Relaxed crystal structures

CuHg8Cd7O16 (C2/m), relaxed in HSE06:
{"group": "C2/m", "cell": {"a": 12.179, "b": 13.85, "c": 6.295, "beta": 102.9}, "sites": [["Cu", "2a", 0, 0, 0], ["Cd", "2b", 0, 0.5, 0], ["Cd", "4g", 0, 0.2455, 0], ["Cd", "8j", 0.2479, 0.1235, 0.0021], ["Hg", "4i", 0.2549, 0, 0.5024], ["Hg", "4f", 0.25, 0.25, 0.5], ["Hg", "4h", 0, 0.1115, 0.5], ["Hg", "4h", 0, 0.3712, 0.5], ["O", "4i", 0.1918, 0, 0.1893], ["O", "4i", 0.1865, 0.5, 0.1812], ["O", "8j", 0.1899, 0.2514, 0.184], ["O", "8j", 0.9492, 0.1099, 0.1779], ["O", "8j", 0.4389, 0.1288, 0.1848]]}

Hg8Cd7PdO16 (C2/m), relaxed in HSE06:
{"group": "C2/m", "cell": {"a": 12.28, "b": 13.745, "c": 6.082, "beta": 94.62}, "sites": [["Pd", "2a", 0, 0, 0], ["Cd", "2b", 0, 0.5, 0], ["Cd", "4g", 0, 0.2457, 0], ["Cd", "8j", 0.2514, 0.1239, 0.02], ["Hg", "4i", 0.2672, 0, 0.5279], ["Hg", "4f", 0.25, 0.25, 0.5], ["Hg", "4h", 0, 0.1106, 0.5], ["Hg", "4h", 0, 0.3675, 0.5], ["O", "4i", 0.1973, 0, 0.2292], ["O", "4i", 0.1726, 0.5, 0.1625], ["O", "8j", 0.1805, 0.253, 0.195], ["O", "8j", 0.9387, 0.1102, 0.1845], ["O", "8j", 0.431, 0.132, 0.1965]]}

Hg8Cd7PdO16 (P21/c), no spin, relaxed in HSE06:
{"group": "P2_1/c", "cell": {"a": 6.582, "b": 14.204, "c": 12.048, "beta": 110.29}, "sites": [["Pd", "2a", 0, 0, 0], ["Cd", "2c", 0, 0.5, 0], ["Cd", "4e", 0.0502, 0.2536, 0.0004], ["Cd", "4e", 0.0253, 0.1211, 0.2493], ["Cd", "4e", 0.9613, 0.871, 0.2443], ["Hg", "4e", 0.4837, -0.0023, 0.234], ["Hg", "4e", 0.5357, 0.2444, 0.2496], ["Hg", "4e", 0.5639, 0.1327, 0.9941], ["Hg", "4e", 0.5291, 0.3794, 0.0018], ["O", "4e", 0.1629, -0.0118, 0.1791], ["O", "4e", 0.1976, 0.5045, 0.2067], ["O", "4e", 0.2191, 0.2449, 0.1996], ["O", "4e", 0.1471, 0.7453, 0.2006], ["O", "4e", 0.2539, 0.1506, 0.9432], ["O", "4e", 0.1187, 0.8804, 0.9546], ["O", "4e", 0.2114, 0.1107, 0.4483], ["O", "4e", 0.1534, 0.87, 0.4455]]}

Hg8Cd7PdO16 (P21/c), relaxed in HSE06:
{"group": "P2_1/c", "cell": {"a": 7.146, "b": 14.183, "c": 12.035, "beta": 120.11}, "sites": [["Pd", "2a", 0, 0, 0], ["Cd", "2c", 0, 0.5, 0], ["Cd", "4e", 0.0611, 0.2513, 0.027], ["Cd", "4e", 0.0349, 0.1213, 0.7661], ["Cd", "4e", 0.9548, 0.8715, 0.7355], ["Hg", "2b", 0.5, 0, 0], ["Hg", "2d", 0.5, 0.5, 0], ["Hg", "4e", 0.5474, 0.2477, 0.0205], ["Hg", "4e", 0.5611, 0.1407, 0.2788], ["Hg", "4e", 0.4526, 0.8901, 0.2249], ["O", "4e", 0.1779, 0.99, 0.9069], ["O", "4e", 0.185, 0.5071, 0.8856], ["O", "4e", 0.2322, 0.2426, 0.9103], ["O", "4e", 0.1371, 0.7461, 0.8684], ["O", "4e", 0.2492, 0.1442, 0.176], ["O", "4e", 0.1346, 0.8836, 0.1109], ["O", "4e", 0.2312, 0.1088, 0.6621], ["O", "4e", 0.1232, 0.8668, 0.6181]]}

Hg8Cd7PtO16 (P21/c), relaxed in HSE06:
{"group": "P2_1/c", "cell": {"a": 7.041, "b": 14.192, "c": 12.008, "beta": 118.49}, "sites": [["Pt", "2a", 0, 0, 0], ["Cd", "2c", 0, 0.5, 0], ["Cd", "4e", 0.0761, 0.2516, 0.0306], ["Cd", "4e", 0.0427, 0.1217, 0.7669], ["Cd", "4e", 0.9388, 0.8712, 0.7322], ["Hg", "2b", 0.5, 0, 0], ["Hg", "2d", 0.5, 0.5, 0], ["Hg", "4e", 0.5609, 0.246, 0.0235], ["Hg", "4e", 0.579, 0.1444, 0.2837], ["Hg", "4e", 0.4449, 0.8924, 0.2237], ["O", "4e", 0.1761, 0.9889, 0.9057], ["O", "4e", 0.1879, 0.509, 0.8822], ["O", "4e", 0.2474, 0.241, 0.9109], ["O", "4e", 0.1256, 0.7472, 0.8629], ["O", "4e", 0.269, 0.1482, 0.1789], ["O", "4e", 0.1281, 0.8829, 0.1068], ["O", "4e", 0.2406, 0.105, 0.6617], ["O", "4e", 0.1072, 0.8656, 0.6116]]}

Hg8Cd7PdO16 (P21/c), no spin, relaxed in HSE06:
{"group": "P2_1/c", "cell": {"a": 6.467, "b": 7.124, "c": 24.143, "beta": 107.94}, "sites": [["Pd", "2a", 0, 0, 0], ["Cd", "2c", 0, 0.5, 0], ["Cd", "4e", 0.0002, 0.2289, 0.1251], ["Cd", "4e", 0.9807, 0.7229, 0.123], ["Cd", "4e", -0.0078, 0.9742, 0.2482], ["Hg", "4e", 0.4798, 0.9769, 0.1172], ["Hg", "4e", 0.5011, 0.4735, 0.1269], ["Hg", "4e", 0.5392, 0.267, 0.997], ["Hg", "4e", 0.5069, 0.2238, 0.251], ["O", "4e", 0.1576, 0.972, 0.0877], ["O", "4e", 0.1831, 0.4837, 0.099], ["O", "4e", 0.2392, 0.3495, 0.9657], ["O", "4e", 0.1454, 0.7839, 0.9741], ["O", "4e", 0.1881, 0.2198, 0.2223], ["O", "4e", 0.1744, 0.7276, 0.2207], ["O", "4e", 0.2007, 0.0219, 0.8508], ["O", "4e", 0.1808, 0.5359, 0.8446]]}

Hg8Cd7PdO16 (P21/m), no spin, relaxed in HSE06:
{"group": "P2_1/m", "cell": {"a": 6.639, "b": 14.173, "c": 11.992, "beta": 111.43}, "sites": [["Pd", "2a", 0, 0, 0], ["Cd", "2c", 0, 0, 0.5], ["Cd", "2e", 0.0848, 0.25, 0.0055], ["Cd", "2e", 0.0354, 0.25, 0.5012], ["Cd", "4f", 0.0322, 0.123, 0.2518], ["Cd", "4f", 0.9548, 0.8739, 0.2424], ["Hg", "4f", 0.4868, 1.0011, 0.2346], ["Hg", "2e", 0.5453, 0.25, 0.2564], ["Hg", "2e", 0.5478, 0.25, 0.75], ["Hg", "4f", 0.5769, 0.1292, 0.9964], ["Hg", "4f", 0.5287, 0.1222, 0.5042], ["O", "4f", 0.1675, 0.9897, 0.182], ["O", "4f", 0.1948, 0.9912, 0.7078], ["O", "2e", 0.2315, 0.25, 0.2147], ["O", "2e", 0.2304, 0.25, 0.6982], ["O", "2e", 0.135, 0.75, 0.1977], ["O", "2e", 0.1404, 0.75, 0.7035], ["O", "4f", 0.2657, 0.1339, 0.951], ["O", "4f", 0.1051, 0.8767, 0.9544], ["O", "4f", 0.2116, 0.1175, 0.4535], ["O", "4f", 0.155, 0.8725, 0.447]]}

Hg8Cd7PdO16 (P-1), no spin, relaxed in HSE06:
{"group": "P-1", "cell": {"a": 12.266, "b": 13.971, "c": 6.556, "alpha": 72.62, "beta": 81.07, "gamma": 91.21}, "sites": [["Pd", "1a", 0, 0, 0], ["Pd", "1e", 0.5, 0.5, 0], ["Cd", "1c", 0, 0.5, 0], ["Cd", "1d", 0.5, 0, 0], ["Cd", "2i", 0.006, 0.2479, 0.9962], ["Cd", "2i", 0.5086, 0.255, 0.9759], ["Cd", "2i", 0.2557, 0.123, 0.0145], ["Cd", "2i", 0.253, 0.3734, 0.0151], ["Cd", "2i", 0.2438, 0.6262, 0.0356], ["Cd", "2i", 0.2497, 0.8749, 0.0324], ["Hg", "2i", 0.1345, 0.9421, 0.5468], ["Hg", "2i", 0.1235, 0.1758, 0.5198], ["Hg", "2i", 0.1269, 0.435, 0.5086], ["Hg", "2i", 0.1189, 0.6903, 0.5166], ["Hg", "2i", 0.3795, 0.0683, 0.5006], ["Hg", "2i", 0.3831, 0.3235, 0.4901], ["Hg", "2i", 0.37, 0.5708, 0.5555], ["Hg", "2i", 0.372, 0.8161, 0.5187], ["O", "2i", 0.1863, 0.9714, 0.2392], ["O", "2i", 0.9096, 0.092, 0.1357], ["O", "2i", 0.9015, 0.8693, 0.1589], ["O", "2i", 0.3757, 0.6169, 0.2447], ["O", "2i", 0.6417, 0.4747, 0.1259], ["O", "2i", 0.4192, 0.3619, 0.1687], ["O", "2i", 0.1525, 0.223, 0.2], ["O", "2i", 0.1464, 0.4712, 0.1923], ["O", "2i", 0.8935, 0.6006, 0.1749], ["O", "2i", 0.1371, 0.7267, 0.2007], ["O", "2i", 0.9009, 0.3473, 0.1664], ["O", "2i", 0.4109, 0.1097, 0.1819], ["O", "2i", 0.6526, 0.9741, 0.1806], ["O", "2i", 0.653, 0.7193, 0.1907], ["O", "2i", 0.4057, 0.8524, 0.2011], ["O", "2i", 0.6604, 0.2235, 0.1627]]}

Hg8Cd7PdO16 (P-1), relaxed in HSE06:
{"group": "P-1", "cell": {"a": 12.259, "b": 13.997, "c": 6.533, "alpha": 72.94, "beta": 81.42, "gamma": 91.21}, "sites": [["Pd", "1a", 0, 0, 0], ["Pd", "1e", 0.5, 0.5, 0], ["Cd", "1c", 0, 0.5, 0], ["Cd", "1d", 0.5, 0, 0], ["Cd", "2i", 0.006, 0.2477, 0.9966], ["Cd", "2i", 0.5086, 0.2546, 0.9761], ["Cd", "2i", 0.2558, 0.1231, 0.0142], ["Cd", "2i", 0.2532, 0.3735, 0.0146], ["Cd", "2i", 0.2438, 0.6265, 0.0355], ["Cd", "2i", 0.2497, 0.8751, 0.0325], ["Hg", "2i", 0.1346, 0.9424, 0.5468], ["Hg", "2i", 0.1236, 0.1757, 0.5196], ["Hg", "2i", 0.1269, 0.4349, 0.5084], ["Hg", "2i", 0.1189, 0.6904, 0.5163], ["Hg", "2i", 0.3795, 0.0682, 0.5007], ["Hg", "2i", 0.3832, 0.3234, 0.4897], ["Hg", "2i", 0.37, 0.5711, 0.5556], ["Hg", "2i", 0.372, 0.8163, 0.5185], ["O", "2i", 0.1876, 0.9724, 0.2394], ["O", "2i", 0.9104, 0.0923, 0.1357], ["O", "2i", 0.9019, 0.87, 0.159], ["O", "2i", 0.3763, 0.6183, 0.2443], ["O", "2i", 0.6422, 0.4753, 0.1256], ["O", "2i", 0.4201, 0.3624, 0.1681], ["O", "2i", 0.1531, 0.2238, 0.1998], ["O", "2i", 0.1473, 0.4721, 0.1918], ["O", "2i", 0.8943, 0.6016, 0.1745], ["O", "2i", 0.1378, 0.728, 0.1999], ["O", "2i", 0.9016, 0.3482, 0.1663], ["O", "2i", 0.4115, 0.1104, 0.1819], ["O", "2i", 0.6532, 0.9748, 0.1804], ["O", "2i", 0.6536, 0.7199, 0.1912], ["O", "2i", 0.4066, 0.8533, 0.2007], ["O", "2i", 0.6612, 0.2239, 0.1628]]}

Hg8Cd7PdO16 (P21/c), relaxed in HSEsol:
{"group": "P2_1/c", "cell": {"a": 6.832, "b": 13.814, "c": 11.731, "beta": 116.35}, "sites": [["Pd", "2a", 0, 0, 0], ["Cd", "2c", 0, 0.5, 0], ["Cd", "4e", 0.0828, 0.2505, 0.0267], ["Cd", "4e", 0.0503, 0.1227, 0.7666], ["Cd", "4e", 0.9357, 0.8747, 0.7369], ["Hg", "2b", 0.5, 0, 0], ["Hg", "2d", 0.5, 0.5, 0], ["Hg", "4e", 0.5709, 0.2473, 0.0201], ["Hg", "4e", 0.5791, 0.1401, 0.2762], ["Hg", "4e", 0.4399, 0.8904, 0.2264], ["O", "4e", 0.179, 0.9883, 0.9003], ["O", "4e", 0.1914, 0.5123, 0.8786], ["O", "4e", 0.2594, 0.2449, 0.9025], ["O", "4e", 0.1187, 0.7485, 0.8612], ["O", "4e", 0.2711, 0.1361, 0.1626], ["O", "4e", 0.1273, 0.8807, 0.1057], ["O", "4e", 0.248, 0.1069, 0.6545], ["O", "4e", 0.1087, 0.865, 0.6119]]}

Hg8Cd7PdO16 (P21/c), relaxed in HSE06:
{"group": "P2_1/c", "cell": {"a": 6.467, "b": 7.124, "c": 24.143, "beta": 107.93}, "sites": [["Pd", "2a", 0, 0, 0], ["Cd", "2c", 0, 0.5, 0], ["Cd", "4e", 0.0003, 0.2291, 0.1251], ["Cd", "4e", 0.9808, 0.723, 0.123], ["Cd", "4e", -0.0078, 0.9743, 0.2482], ["Hg", "4e", 0.4799, 0.9771, 0.1172], ["Hg", "4e", 0.5012, 0.4736, 0.1269], ["Hg", "4e", 0.5392, 0.267, 0.997], ["Hg", "4e", 0.5068, 0.224, 0.251], ["O", "4e", 0.1576, 0.9721, 0.0876], ["O", "4e", 0.1832, 0.4838, 0.099], ["O", "4e", 0.2392, 0.3494, 0.9657], ["O", "4e", 0.1454, 0.7839, 0.9741], ["O", "4e", 0.1881, 0.22, 0.2223], ["O", "4e", 0.1744, 0.7278, 0.2207], ["O", "4e", 0.2006, 0.0218, 0.8508], ["O", "4e", 0.1807, 0.5357, 0.8445]]}

Hg8Cd7PdO16 (P-1), relaxed in HSE06:
{"group": "P-1", "cell": {"a": 12.421, "b": 13.738, "c": 6.61, "alpha": 74.6, "beta": 76.02, "gamma": 90.27}, "sites": [["Pd", "2i", 0.002, 0.1183, -0.0141], ["Cd", "2i", 0.0016, 0.3722, -0.0079], ["Cd", "2i", 0.4993, 0.1262, -0.0015], ["Cd", "2i", 0.499, 0.376, -0.0001], ["Cd", "2i", 0.2525, 0.9922, 0.0506], ["Cd", "2i", 0.2484, 0.2424, 0.0276], ["Cd", "2i", 0.2466, 0.496, 0.0174], ["Cd", "2i", 0.2505, 0.7461, 0.0416], ["Hg", "2i", 0.1303, 0.0534, 0.5555], ["Hg", "2i", 0.1314, 0.815, 0.5677], ["Hg", "2i", 0.1152, 0.2953, 0.5179], ["Hg", "2i", 0.1211, 0.5599, 0.5126], ["Hg", "2i", 0.3788, 0.9353, 0.5214], ["Hg", "2i", 0.3739, 0.1851, 0.5157], ["Hg", "2i", 0.3701, 0.4342, 0.5117], ["Hg", "2i", 0.3756, 0.6848, 0.5168], ["O", "2i", 0.1606, 0.0941, 0.2425], ["O", "2i", 0.1663, 0.8405, 0.2563], ["O", "2i", 0.1331, 0.3456, 0.2021], ["O", "2i", 0.1368, 0.5965, 0.199], ["O", "2i", 0.8993, 0.987, 0.1231], ["O", "2i", 0.9023, 0.215, 0.1127], ["O", "2i", 0.8958, 0.752, 0.1659], ["O", "2i", 0.8937, 0.4775, 0.1736], ["O", "2i", 0.4053, 0.9743, 0.2043], ["O", "2i", 0.3971, 0.2272, 0.1986], ["O", "2i", 0.3926, 0.4744, 0.1947], ["O", "2i", 0.401, 0.7207, 0.2001], ["O", "2i", 0.6489, 0.1043, 0.1609], ["O", "2i", 0.6498, 0.3526, 0.1663], ["O", "2i", 0.6518, 0.6053, 0.1717], ["O", "2i", 0.6491, 0.8562, 0.1674]]}

Hg8Cd7PdO16 (P-1), relaxed in HSE06:
{"group": "P-1", "cell": {"a": 6.434, "b": 7.108, "c": 12.087, "alpha": 91.63, "beta": 107.33, "gamma": 92.09}, "sites": [["Pd", "1a", 0, 0, 0], ["Cd", "1c", 0, 0.5, 0], ["Cd", "1b", 0, 0, 0.5], ["Cd", "1g", 0, 0.5, 0.5], ["Cd", "2i", -0.003, 0.2398, 0.2496], ["Cd", "2i", 0.9782, 0.7359, 0.2453], ["Hg", "2i", 0.4789, 0.9877, 0.2338], ["Hg", "2i", 0.4972, 0.4863, 0.2531], ["Hg", "2i", 0.537, 0.2665, 0.9937], ["Hg", "2i", 0.5065, 0.2432, 0.5021], ["O", "2i", 0.1559, 0.9854, 0.1742], ["O", "2i", 0.1797, 0.4989, 0.1965], ["O", "2i", 0.2449, 0.3581, 0.9302], ["O", "2i", 0.1502, 0.7879, 0.948], ["O", "2i", 0.1875, 0.2469, 0.4432], ["O", "2i", 0.1745, 0.7592, 0.4395], ["O", "2i", 0.202, 0.013, 0.7011], ["O", "2i", 0.1849, 0.526, 0.6886]]}
